Relaxed structures from a DFT study of an adlayer of atomic Rh on Si-terminated MnP-type RhSi(011) (axes b < a < c)

They can include metastable forms and reference structures, such as a clean host or a free molecule. Learned potentials proposed many of the starting structures, and made any amorphous part.

A slab (Rh80Si48), relaxed in rev-vdW-DF2 with the first 48 atoms held:
128
Lattice="13.2151 0 0 -5.5688 11.9845 0 0 0 22.5" pbc="T T F"
Si 12.645 1.027 6
Si 5.431 1.414 6
Si 7.949 4.023 6
Si 0.735 4.41 6
Si 3.253 7.019 6
Si 9.255 7.406 6
Si -1.443 10.016 6
Si 4.559 10.403 6
Rh 10.353 0.718 6.726
Rh 1.421 2.201 6.726
Rh 5.657 3.714 6.726
Rh 9.94 5.197 6.726
Rh 0.961 6.71 6.726
Rh 5.244 8.194 6.726
Rh -3.735 9.707 6.726
Rh 0.548 11.19 6.726
Rh 3.475 0.243 6.992
Rh 7.711 1.756 6.992
Rh -1.221 3.239 6.992
Rh 3.015 4.752 6.992
Rh 7.298 6.235 6.992
Rh -1.681 7.748 6.992
Rh 2.602 9.231 6.992
Rh 6.838 10.744 6.992
Si 3.701 2.543 7.718
Si 9.702 2.93 7.718
Si -0.995 5.539 7.718
Si 5.006 5.926 7.718
Si 7.524 8.535 7.718
Si 0.31 8.922 7.718
Si 2.828 11.531 7.718
Si -4.386 11.918 7.718
Si 0.161 2.173 8.795
Si 6.162 2.559 8.795
Si 8.68 5.169 8.795
Si 1.466 5.556 8.795
Si 3.984 8.165 8.795
Si -3.23 8.552 8.795
Si -0.712 11.161 8.795
Si 5.289 11.548 8.795
Rh 6.848 0.35 9.521
Rh 11.084 1.863 9.521
Rh 2.152 3.346 9.521
Rh 6.388 4.859 9.521
Rh -2.544 6.343 9.521
Rh 1.692 7.856 9.521
Rh 5.975 9.339 9.521
Rh -3.004 10.852 9.521
Rh 4.229 1.409 9.772
Rh 8.451 2.931 9.772
Rh -0.466 4.405 9.772
Rh 3.755 5.927 9.772
Rh 8.053 7.401 9.772
Rh -0.941 8.924 9.772
Rh 3.357 10.397 9.772
Rh 7.578 11.92 9.772
Si 9.093 0.739 10.549
Si 1.971 1.067 10.549
Si 4.397 3.735 10.549
Si 10.49 4.063 10.549
Si -0.299 6.731 10.549
Si 5.794 7.059 10.548
Si 8.22 9.727 10.549
Si 1.098 10.056 10.548
Si 5.608 0.34 11.565
Si 11.597 0.734 11.565
Si 0.911 3.336 11.565
Si 6.9 3.73 11.565
Si 9.431 6.332 11.565
Si 2.204 6.726 11.565
Si 4.735 9.328 11.565
Si -2.492 9.723 11.565
Rh 3.318 0.068 12.29
Rh 7.619 1.54 12.291
Rh -1.378 3.064 12.291
Rh 2.923 4.536 12.29
Rh 7.141 6.06 12.29
Rh -1.773 7.532 12.291
Rh 2.445 9.056 12.291
Rh 6.746 10.528 12.291
Rh 0.621 1.035 12.457
Rh 4.936 2.498 12.458
Rh 9.14 4.031 12.457
Rh 0.24 5.494 12.458
Rh 4.444 7.027 12.457
Rh 8.759 8.49 12.458
Rh -0.252 10.023 12.457
Rh 4.064 11.486 12.457
Si 2.944 2.019 13.753
Si 9.549 2.023 13.752
Si -1.752 5.016 13.753
Si 4.852 5.018 13.75
Si 0.158 8.015 13.75
Si 6.767 8.011 13.753
Si -4.539 11.01 13.751
Si 2.071 11.009 13.753
Rh 5.709 0.26 13.947
Rh 11.483 0.791 13.948
Rh 1.013 3.256 13.947
Rh 6.786 3.787 13.948
Rh 9.532 6.253 13.947
Rh 2.091 6.783 13.948
Rh 4.836 9.248 13.948
Rh -2.605 9.779 13.948
Rh 3.388 0.152 15.162
Rh 0.525 0.857 15.241
Rh 7.669 1.636 15.161
Rh 4.817 2.335 15.242
Rh -1.308 3.148 15.162
Rh 9.044 3.854 15.242
Rh 2.974 4.631 15.161
Rh 0.122 5.331 15.242
Rh 7.212 6.144 15.163
Rh 4.35 6.849 15.241
Rh -1.722 7.628 15.16
Rh 8.64 8.328 15.242
Rh 2.515 9.141 15.162
Rh -0.347 9.845 15.241
Rh 6.796 10.625 15.161
Rh 3.945 11.323 15.242
Rh 10.122 1.625 16.132
Rh 2.342 2.371 16.133
Rh 5.426 4.621 16.133
Rh -2.353 5.368 16.133
Rh 0.73 7.617 16.132
Rh 6.166 8.364 16.133
Rh -3.967 10.614 16.133
Rh 1.47 11.36 16.133

A slab (Rh80Si48), relaxed in rev-vdW-DF2 with the first 48 atoms held:
128
Lattice="13.2151 0 0 -5.5688 11.9845 0 0 0 22.5" pbc="T T F"
Si 12.645 1.027 6
Si 5.431 1.414 6
Si 7.949 4.023 6
Si 0.735 4.41 6
Si 3.253 7.019 6
Si 9.255 7.406 6
Si -1.443 10.016 6
Si 4.559 10.403 6
Rh 10.353 0.718 6.726
Rh 1.421 2.201 6.726
Rh 5.657 3.714 6.726
Rh 9.94 5.197 6.726
Rh 0.961 6.71 6.726
Rh 5.244 8.194 6.726
Rh -3.735 9.707 6.726
Rh 0.548 11.19 6.726
Rh 3.475 0.243 6.992
Rh 7.711 1.756 6.992
Rh -1.221 3.239 6.992
Rh 3.015 4.752 6.992
Rh 7.298 6.235 6.992
Rh -1.681 7.748 6.992
Rh 2.602 9.231 6.992
Rh 6.838 10.744 6.992
Si 3.701 2.543 7.718
Si 9.702 2.93 7.718
Si -0.995 5.539 7.718
Si 5.006 5.926 7.718
Si 7.524 8.535 7.718
Si 0.31 8.922 7.718
Si 2.828 11.531 7.718
Si -4.386 11.918 7.718
Si 0.161 2.173 8.795
Si 6.162 2.559 8.795
Si 8.68 5.169 8.795
Si 1.466 5.556 8.795
Si 3.984 8.165 8.795
Si -3.23 8.552 8.795
Si -0.712 11.161 8.795
Si 5.289 11.548 8.795
Rh 6.848 0.35 9.521
Rh 11.084 1.863 9.521
Rh 2.152 3.346 9.521
Rh 6.388 4.859 9.521
Rh -2.544 6.343 9.521
Rh 1.692 7.856 9.521
Rh 5.975 9.339 9.521
Rh -3.004 10.852 9.521
Rh -0.483 4.381 9.75
Rh -0.929 8.935 9.728
Rh 4.235 1.413 9.793
Rh 8.452 2.929 9.775
Rh 3.745 5.929 9.79
Rh 8.065 7.401 9.778
Rh 3.351 10.389 9.758
Rh 7.587 11.909 9.774
Si 9.103 0.725 10.522
Si 10.484 4.071 10.537
Si -0.281 6.713 10.472
Si 8.242 9.714 10.523
Si 1.975 1.069 10.554
Si 4.375 3.749 10.552
Si 5.778 7.056 10.558
Si 1.086 10.059 10.56
Si 11.63 0.696 11.537
Si -2.427 9.797 11.54
Si 5.623 0.337 11.59
Si 0.863 3.356 11.554
Si 6.914 3.712 11.557
Si 2.135 6.722 11.574
Si 4.729 9.324 11.566
Si 9.498 6.287 11.705
Rh -1.752 7.61 12.101
Rh 3.347 0.092 12.339
Rh 7.633 1.544 12.28
Rh 11.786 2.975 12.281
Rh 2.858 4.55 12.324
Rh 7.151 6.03 12.263
Rh 2.466 9.069 12.279
Rh 6.785 10.483 12.293
Rh 0.108 5.497 12.435
Rh 8.812 8.462 12.418
Rh 0.674 1.026 12.488
Rh 4.909 2.528 12.462
Rh 9.18 4.048 12.469
Rh 4.421 7.017 12.507
Rh -0.173 10.067 12.536
Rh 4.063 11.489 12.456
Si 6.72 8.038 13.524
Si 9.655 1.904 13.627
Si 2.87 2.084 13.721
Si 4.854 4.972 13.689
Si -4.417 11.003 13.725
Si 2.027 11.048 13.706
Rh 11.592 0.61 13.912
Rh 6.849 3.719 13.938
Rh 1.848 6.919 13.889
Rh -2.5 9.729 13.923
Rh 5.726 0.394 14.006
Rh 0.883 3.276 13.957
Rh -2.72 6.01 13.986
Si -0.307 7.825 13.959
Rh 4.813 9.297 13.958
Si -1.751 3.86 14.466
Rh 7.903 5.975 14.829
Rh 7.864 1.613 15.113
Rh 2.901 4.76 15.123
Rh 8.858 8.228 15.089
Rh 6.986 10.333 15.08
Rh 3.37 0.268 15.171
Rh 4.719 2.609 15.179
Rh 9.176 3.833 15.235
Rh 0.051 5.455 15.226
Rh 2.482 9.241 15.167
Rh 3.956 11.445 15.207
Rh 3.966 7.065 15.287
Rh -0.297 9.902 15.284
Rh 0.543 0.743 15.351
Rh -1.831 7.795 15.738
Rh 6.346 7.785 15.772
Rh 10.649 1.833 15.919
Rh 5.604 5.161 15.854
Rh 2.241 2.501 16.073
Rh -3.783 10.482 16.092
Rh 1.514 11.448 16.144
Rh 0.776 7.685 16.2
Rh -0.405 3.164 16.259
Rh -2.224 5.225 16.482
